Relaxed surfaces of Ta2CN (P4/mmm)

Miller indices refer to the conventional cell with roughly a = 3.1 Å, c = 4.4 Å. A slab's termination, or an adsorbate's site, needn't be the most stable one. Unless it was free, the lattice is the bulk crystal's, which may come from another functional.

A (001) slab with H added as an adsorbate (C8HN8Ta16), relaxed in RPBE with the first 16 atoms held:
33
Lattice="6.3126 0 0 0 6.3126 0 0 0 21.6066" pbc="T T F"
C 0 0 6.088
C 3.156 0 6.088
C 0 3.156 6.088
C 3.156 3.156 6.088
Ta 1.578 1.578 6.325
Ta 4.734 1.578 6.325
Ta 1.578 4.734 6.325
Ta 4.734 4.734 6.325
Ta 0 0 8.436
Ta 3.156 0 8.436
N 1.578 1.578 8.436
N 4.734 1.578 8.436
Ta 0 3.156 8.436
Ta 3.156 3.156 8.436
N 1.578 4.734 8.436
N 4.734 4.734 8.436
C 6.311 0.001 10.639
C 3.151 0.001 10.682
Ta 1.542 1.55 10.698
C 3.151 3.158 10.689
C 6.311 3.158 10.682
Ta 1.547 4.761 10.679
Ta 4.761 4.768 10.724
Ta 4.759 1.552 10.77
Ta 3.185 0.029 12.773
Ta 3.199 3.129 12.759
Ta 6.263 3.137 12.773
Ta 6.251 0.039 12.912
N 1.592 4.717 12.901
N 1.584 1.599 12.952
N 4.712 4.729 13.003
N 4.716 1.591 13.081
H 0.039 6.296 14.74

A (001) slab with H added as an adsorbate (C8HN8Ta16), relaxed in RPBE with the first 16 atoms held:
33
Lattice="6.3126 0 0 0 6.3126 0 0 0 21.6066" pbc="T T F"
N 1.578 1.578 6.098
N 4.734 1.578 6.098
N 1.578 4.734 6.098
N 4.734 4.734 6.098
Ta 0 0 6.351
Ta 3.156 0 6.351
Ta 0 3.156 6.351
Ta 3.156 3.156 6.351
C 0 0 8.436
C 3.156 0 8.436
Ta 1.578 1.578 8.436
Ta 4.734 1.578 8.436
C 0 3.156 8.436
C 3.156 3.156 8.436
Ta 1.578 4.734 8.436
Ta 4.734 4.734 8.436
N 1.578 1.578 10.636
Ta 0.025 0.025 10.68
Ta 3.132 0.025 10.68
N 4.734 1.578 10.669
Ta 0.025 3.132 10.68
Ta 3.132 3.132 10.68
N 1.578 4.734 10.669
N 4.734 4.734 10.662
Ta 4.734 1.578 12.794
Ta 1.578 4.734 12.794
Ta 4.734 4.734 12.764
Ta 1.578 1.578 13.048
C 3.164 3.164 13.008
C 6.304 3.164 13.008
C 3.164 6.304 13.008
C 6.304 6.304 13.008
H 1.578 1.578 14.84

A (001) slab with OH added as an adsorbate (C8HN8OTa16), relaxed in RPBE with the first 16 atoms held:
34
Lattice="6.3126 0 0 0 6.3126 0 0 0 21.6066" pbc="T T F"
C 0 0 6.088
C 3.156 0 6.088
C 0 3.156 6.088
C 3.156 3.156 6.088
Ta 1.578 1.578 6.325
Ta 4.734 1.578 6.325
Ta 1.578 4.734 6.325
Ta 4.734 4.734 6.325
Ta 0 0 8.436
Ta 3.156 0 8.436
N 1.578 1.578 8.436
N 4.734 1.578 8.436
Ta 0 3.156 8.436
Ta 3.156 3.156 8.436
N 1.578 4.734 8.436
N 4.734 4.734 8.436
C 0.001 0 10.682
C 3.158 0.002 10.671
Ta 4.757 1.563 10.682
C 0.002 3.158 10.671
C 3.158 3.158 10.682
Ta 1.563 4.757 10.679
Ta 4.761 4.761 10.669
Ta 1.551 1.55 10.801
Ta 3.134 0.037 12.758
Ta 0.033 3.131 12.757
Ta 3.123 3.121 12.752
N 4.729 1.599 12.946
N 1.599 4.729 12.941
N 4.717 4.718 12.895
Ta 0.064 0.067 12.974
N 1.605 1.606 13.121
O 6.229 6.229 14.968
H 0.465 0.465 15.546

A (110) slab with H added as an adsorbate (C8HN8Ta16), relaxed in RPBE with the first 16 atoms held:
33
Lattice="4.4711 4.4637 0 -4.4711 4.4637 0 0 0 21.5955" pbc="T T F"
C -2.236 4.464 6.02
C 2.236 4.464 6.02
N 0 2.232 6.149
N 0 6.696 6.149
Ta 0 0 6.34
Ta -2.236 2.232 6.33
Ta 2.236 2.232 6.33
Ta 0 4.464 6.34
N 0 0 8.432
C -2.236 2.232 8.432
Ta 0 2.232 8.432
C 2.236 2.232 8.432
Ta -2.236 4.464 8.432
N 0 4.464 8.432
Ta 2.236 4.464 8.432
Ta 0 6.696 8.432
Ta -2.172 2.233 10.63
N 0 2.248 10.647
Ta 2.172 2.233 10.63
Ta 0 0.053 10.655
C -2.238 4.463 10.677
C 2.237 4.463 10.677
N 0 6.694 10.695
Ta 0 4.43 10.87
Ta -2.225 4.469 12.783
Ta 2.225 4.469 12.783
Ta 0 6.57 12.77
N 0 8.921 12.818
Ta 0 2.365 13.003
C -2.215 6.696 13.015
C 2.215 6.696 13.015
N 0 4.475 13.165
H 0.001 2.262 14.799

A (110) slab with H added as an adsorbate (C8HN8Ta16), relaxed in RPBE with the first 16 atoms held:
33
Lattice="4.4711 4.4637 0 -4.4711 4.4637 0 0 0 21.5955" pbc="T T F"
C -2.236 4.464 6.02
C 2.236 4.464 6.02
N 0 2.232 6.149
N 0 6.696 6.149
Ta 0 0 6.34
Ta -2.236 2.232 6.33
Ta 2.236 2.232 6.33
Ta 0 4.464 6.34
N 0 0 8.432
C -2.236 2.232 8.432
Ta 0 2.232 8.432
C 2.236 2.232 8.432
Ta -2.236 4.464 8.432
N 0 4.464 8.432
Ta 2.236 4.464 8.432
Ta 0 6.696 8.432
Ta -2.234 6.696 10.62
Ta 2.236 6.695 10.604
N 0.016 2.234 10.669
C -2.235 4.476 10.667
C 2.234 4.451 10.667
N -0.015 6.695 10.668
Ta 0 4.465 10.805
Ta 4.469 4.463 10.787
Ta -0.082 2.229 12.798
Ta -2.231 4.425 12.8
Ta 2.225 4.501 12.8
Ta 0.076 6.698 12.799
C 2.231 2.234 12.976
N -0.002 4.462 13.047
N 4.469 4.464 13.024
C 2.234 6.694 13.723
H 2.236 6.689 14.845

A (110) slab with OH added as an adsorbate (C8HN8OTa16), relaxed in RPBE with the first 16 atoms held:
34
Lattice="4.4711 4.4637 0 -4.4711 4.4637 0 0 0 21.5955" pbc="T T F"
C -2.236 4.464 6.02
C 2.236 4.464 6.02
N 0 2.232 6.149
N 0 6.696 6.149
Ta 0 0 6.34
Ta -2.236 2.232 6.33
Ta 2.236 2.232 6.33
Ta 0 4.464 6.34
N 0 0 8.432
C -2.236 2.232 8.432
Ta 0 2.232 8.432
C 2.236 2.232 8.432
Ta -2.236 4.464 8.432
N 0 4.464 8.432
Ta 2.236 4.464 8.432
Ta 0 6.696 8.432
Ta 0 0.056 10.642
Ta -2.189 2.228 10.612
Ta 2.189 2.231 10.611
N 0.001 2.253 10.735
C -2.236 4.458 10.667
C 2.238 4.459 10.665
N 0.001 6.71 10.685
Ta 0.001 4.45 10.876
Ta -2.222 4.464 12.762
Ta 2.218 4.464 12.763
Ta -0.002 6.553 12.76
N 0 8.918 12.793
C -2.215 6.694 12.984
C 2.213 6.698 12.989
Ta 0.008 2.365 13.112
N 0.001 4.465 13.175
O 0.025 2.12 15.062
H -0.617 2.566 15.633
